Computed properties of AgCdSeF (P4/nmm)

This crystal was derived from AgPbSeF (P4/nmm; itself a constructed crystal) by replacing Pb by Cd.

Our DFT code relaxed the cell in r2SCAN, with our DFT code's soft PAW datasets, plane waves to 500 eV, Gaussian smearing of 0.1 eV. A copy was also relaxed with PBEsol (our DFT code), the machine-learned potential SevenNet-0 and N12 (VASP).

Computing times, on virtual CPUs of a shared AMD EPYC server
Method | k-points | One run
r2SCAN (our DFT code) | 9×9×4 | 53 s on 1 CPU
r2SCAN (VASP) | 9×9×4 | not given
PBEsol (our DFT code) | 9×9×4 | 31 s on 1 CPU
N12 (VASP) | 9×9×4 | not given
HSE06 (VASP) | 8×8×4 | not given
SevenNet-0 | n/a | under 1 s on 1 CPU
One run is the wall time to compute the 8-atom cell from scratch, at fixed geometry with those k-points, plus any analysis of its bands, orbitals and charges, which differs between methods. HSE06 (VASP) takes its exact exchange from every second k-point along each axis.

A machine-learned potential finds that this structure, once disturbed, distorts and gains at least 59 meV per atom. N12 is a nonseparable gradient functional of the Minnesota family, fitted to molecules and solids. The density of states is a broadened average over interpolated bands, and can be 20% or more from the value at the Fermi level itself.

The crystal is tetragonal, P4/nmm (No. 129, origin choice 1), with a = 3.902 Å, c = 9.286 Å. Its sites are F 2b (0, 0, 1/2); Se 2c (0, 1/2, 0.216); Ag 2a (0, 0, 0); Cd 2c (1/2, 0, 0.357).

Property | r2SCAN | PBEsol | SevenNet-0 | N12
Formation energy (eV/atom) | −1.052 | −0.861 | −0.877 | −0.865
Volume per atom (Å³) | 17.67 | 17.15 | 18.32 | 17.27
Density of states at E_F (states/eV per atom) | 0.11 | 0.13 | n/a | 0.13
Highest phonon at Γ (cm⁻¹) | n/a | 298 | 264 | 294

It has no band gap in r2SCAN, and the states at the Fermi level are mainly Se p. It has none in HSE06 either.

At 0 K, PBEsol finds almost no stiffness against one strain.